Relaxed surfaces of TiW2B4 (Pmma)

Miller indices refer to the conventional cell with roughly a = 3.1 Å, b = 3.2 Å, c = 13.7 Å. A slab's termination, or an adsorbate's site, needn't be the most stable one. Unless it was free, the lattice is the bulk crystal's, which may come from another functional.

A (001) slab (8 B, 2 Ti and 4 W atoms), relaxed in r2SCAN:
14
Lattice="3.0653 0 0 0 3.1758 0 0 0 27.4302" pbc="T T F"
B 2.299 0 7.596
W 0.766 1.588 8.056
W 2.299 0 9.868
B 0.766 1.588 10.576
B 2.299 1.588 11.537
Ti 0.766 0 12.395
B 2.299 1.588 13.285
B 0.766 1.588 14.145
Ti 2.299 0 15.036
B 0.766 1.588 15.893
B 2.299 1.588 16.855
W 0.766 0 17.563
W 2.299 1.588 19.374
B 0.766 0 19.834

A (112) slab (40 B, 10 Ti and 20 W atoms), relaxed in r2SCAN:
70
Lattice="4.4138 0 0 -0.1562 14.4152 0 0 0 24.3763" pbc="T T F"
B 0.627 2.648 7.427
B 3.897 6.959 7.647
B 3.857 13.99 7.655
B 3.954 1.262 7.847
W 2.812 3.208 7.774
B 2.843 5.548 7.756
Ti 1.731 0.438 7.906
B 2.774 11.106 7.892
W 1.703 7.52 8.025
W 0.618 4.904 8.146
Ti 0.496 11.977 8.142
B 2.731 12.807 8.205
B 1.638 9.909 8.339
W 3.86 9.22 8.426
B 2.899 1.787 9.455
W 0.672 2.48 9.731
B 1.743 6.189 9.745
B 1.677 13.299 9.652
B 0.606 10.484 9.931
W 3.932 6.847 10.024
Ti 3.871 14.152 9.977
B 1.827 0.547 10.202
W 2.885 4.172 10.2
Ti 2.806 11.3 10.229
B 0.68 4.852 10.407
W 1.722 8.555 10.44
B 0.603 12.147 10.452
B 3.937 9.254 10.69
B 0.773 1.115 11.582
W 2.969 1.825 11.781
B 4.043 5.503 11.845
B 3.968 12.629 11.803
W 1.831 6.187 12.038
B 2.893 9.809 12.056
Ti 1.762 13.477 12.068
W 0.766 3.504 12.338
Ti 0.679 10.629 12.308
B 3.962 14.297 12.321
B 2.968 4.188 12.532
W 4.043 7.866 12.595
B 2.887 11.477 12.574
B 1.825 8.576 12.794
B 3.074 0.437 13.687
W 0.876 1.136 13.937
B 1.838 11.959 13.924
B 1.917 4.839 13.969
Ti 4.049 12.806 14.147
W 4.126 5.519 14.176
B 0.77 9.144 14.174
W 3.08 2.843 14.352
Ti 2.984 9.954 14.399
B 1.836 13.622 14.445
B 0.854 3.502 14.631
W 1.925 7.211 14.645
B 0.765 10.807 14.724
B 4.112 7.903 14.921
W 3.151 0.471 15.95
B 0.803 14.197 16.037
W 1.98 4.787 16.23
B 4.124 11.299 16.171
Ti 1.945 12.129 16.234
W 0.894 2.171 16.351
B 3.058 8.429 16.529
Ti 0.866 9.253 16.47
B 4.081 13 16.484
B 4.168 4.143 16.621
W 4.2 6.483 16.602
B 3.114 2.732 16.73
B 2.998 10.117 16.722
B 1.971 7.043 16.949

A (111) slab (40 B, 10 Ti and 20 W atoms), relaxed in r2SCAN:
70
Lattice="4.4138 0 0 2.1288 13.8998 0 0 0 25.2311" pbc="T T F"
B 5.062 11.078 7.461
Ti 2.778 11.895 7.602
B 5.065 12.726 7.705
B 1.773 6.951 7.807
B 5.136 5.571 8.102
W 3.992 7.552 8.108
B 3.936 9.94 8.072
B 2.914 2.654 8.23
W 1.755 9.283 8.26
W 0.676 3.277 8.482
W 2.904 5.003 8.607
B 3.951 13.547 8.712
B 1.827 1.398 8.906
Ti 4.023 0.512 8.952
B 2.893 10.77 9.573
Ti 5.089 11.602 9.743
B 2.901 12.503 9.807
B 4.027 6.507 10.009
W 1.802 7.194 10.185
B 0.78 2.098 10.344
W 4.015 8.937 10.353
W 2.967 2.839 10.528
B 1.814 9.662 10.5
W 0.762 4.578 10.74
B 2.973 5.283 10.853
B 6.241 13.184 11.024
Ti 1.908 0.163 11.142
B 4.114 1.007 11.278
B 5.174 10.43 11.757
Ti 2.959 11.276 11.886
B 5.179 12.158 12.012
B 1.912 6.143 12.179
W 4.116 6.851 12.275
B 3.054 1.776 12.554
W 0.841 2.507 12.646
W 1.913 8.593 12.585
B 4.113 9.324 12.677
W 3.051 4.249 12.956
B 0.842 4.957 13.052
B 4.118 12.842 13.219
Ti 6.337 13.724 13.345
B 1.994 0.67 13.474
B 3.054 10.093 13.953
Ti 5.259 10.937 14.089
B 3.056 11.816 14.208
B 4.195 5.818 14.378
W 1.992 6.522 14.491
B 0.939 1.438 14.731
W 4.201 8.262 14.703
W 3.153 2.163 14.878
B 1.974 9.002 14.887
W 0.951 3.907 15.046
B 3.141 4.593 15.222
B 1.981 12.496 15.424
Ti 4.207 13.398 15.488
B 4.274 0.331 15.659
B 5.341 9.702 16.325
Ti 3.144 10.588 16.279
B 5.345 11.453 16.519
W 4.264 6.097 16.624
W 2.078 7.824 16.749
W 0.998 1.817 16.971
B 4.254 8.446 17.001
W 3.175 3.548 17.123
B 2.032 5.529 17.129
B 3.232 1.16 17.159
B 0.981 4.15 17.424
B 4.232 12.274 17.526
Ti 2.104 13.105 17.629
B 2.106 0.022 17.77

A (110) slab (40 B, 10 Ti and 20 W atoms), relaxed in r2SCAN:
70
Lattice="4.4138 0 0 0 13.7237 0 0 0 24.6649" pbc="T T F"
B 2.821 6.31 7.342
B 0.621 3.328 7.37
W 2.808 3.987 7.539
W 0.636 5.666 7.543
B 0.642 11.528 7.46
Ti 2.781 12.349 7.476
B 0.65 13.195 7.451
B 1.795 7.623 7.888
B 3.949 2.194 8.241
B 3.945 10.482 8.246
B 3.949 0.436 8.324
Ti 1.738 1.34 8.432
W 3.983 8.055 8.495
W 1.758 9.872 8.514
B 2.894 3.112 9.576
W 0.667 3.878 9.617
W 2.858 5.6 9.624
B 0.679 6.327 9.627
B 2.901 11.545 9.589
Ti 0.681 12.403 9.632
B 2.904 13.296 9.56
Ti 4.037 1.325 10.646
B 4.032 7.397 10.627
B 1.824 0.432 10.659
B 1.821 2.171 10.659
W 1.832 8.083 10.683
W 4.033 9.866 10.651
B 1.829 10.588 10.658
B 0.763 3.131 11.808
W 2.962 3.87 11.786
W 0.757 5.618 11.801
B 2.974 6.345 11.807
B 0.769 11.544 11.788
Ti 2.964 12.4 11.795
B 0.769 13.291 11.789
B 4.113 0.433 12.876
Ti 1.918 1.323 12.87
B 4.114 2.18 12.877
B 1.908 7.378 12.858
W 4.125 8.106 12.864
W 1.92 9.854 12.879
B 4.12 10.593 12.857
B 3.054 3.136 14.007
W 0.85 3.857 14.014
W 3.05 5.641 13.982
B 0.851 6.326 14.038
B 3.062 11.552 14.006
Ti 0.845 12.399 14.019
B 3.058 13.291 14.006
Ti 4.202 1.321 15.033
B 4.203 7.396 15.038
W 2.024 8.123 15.041
W 4.216 9.846 15.047
B 1.979 0.428 15.105
B 1.982 2.179 15.075
B 1.988 10.612 15.089
W 3.124 3.851 16.151
W 0.9 5.669 16.17
Ti 3.145 12.384 16.233
B 0.933 13.288 16.341
B 0.937 3.241 16.419
B 0.934 11.53 16.424
B 3.088 6.101 16.777
W 4.246 8.058 17.122
W 2.074 9.737 17.126
B 4.232 0.529 17.213
Ti 2.101 1.375 17.189
B 4.24 2.195 17.205
B 2.061 7.414 17.323
B 4.262 10.396 17.295

A (015) slab (40 B, 10 Ti and 20 W atoms), relaxed in r2SCAN:
70
Lattice="3.0653 0 0 0 20.9877 0 0 0 23.9006" pbc="T T F"
B 2.299 20.785 7.314
B 0.766 20.166 7.445
B 0.766 3.932 7.502
B 2.299 14.476 7.465
B 2.299 8.108 7.597
B 0.766 13.807 7.603
Ti 0.766 1.495 7.78
Ti 2.299 5.614 7.83
W 2.299 18.546 7.775
B 2.299 3.294 7.92
W 2.299 12.189 7.881
B 0.766 7.419 8.005
W 0.766 16.093 7.999
W 0.766 9.748 8.071
B 2.299 2.148 9.383
B 0.766 6.291 9.47
B 2.299 16.807 9.516
B 2.299 10.459 9.614
W 2.299 20.826 9.665
Ti 0.766 3.919 9.815
W 2.299 14.443 9.819
Ti 2.299 8.058 9.935
W 0.766 18.499 9.998
B 0.766 1.521 10.11
B 2.299 5.711 10.137
W 0.766 12.13 10.105
B 0.766 9.814 10.298
B 0.766 16.111 10.283
B 2.299 4.587 11.479
B 0.766 8.697 11.634
B 2.299 19.244 11.56
W 2.299 2.287 11.739
B 2.299 12.866 11.715
Ti 0.766 6.337 11.882
W 2.299 16.892 11.892
Ti 2.299 10.482 12.019
W 0.766 20.915 12.008
B 0.766 3.953 12.186
W 0.766 14.532 12.162
B 2.299 8.122 12.267
B 0.766 18.563 12.341
B 0.766 12.233 12.421
B 2.299 0.708 13.618
B 2.299 7.005 13.603
W 2.299 4.689 13.795
B 0.766 11.108 13.764
B 2.299 15.298 13.791
W 2.299 19.308 13.903
Ti 0.766 8.761 13.966
W 0.766 2.376 14.081
Ti 2.299 12.901 14.086
W 0.766 16.982 14.236
B 0.766 6.361 14.287
B 0.766 0.013 14.384
B 2.299 10.529 14.43
B 0.766 14.672 14.518
W 2.299 7.072 15.829
W 2.299 0.727 15.901
B 2.299 9.401 15.896
W 0.766 4.63 16.019
B 0.766 13.525 15.98
Ti 0.766 11.206 16.071
Ti 2.299 15.324 16.121
W 0.766 19.261 16.126
B 2.299 3.012 16.298
B 0.766 8.711 16.303
B 0.766 2.344 16.436
B 2.299 12.887 16.399
B 2.299 17.642 16.455
B 0.766 17.022 16.587
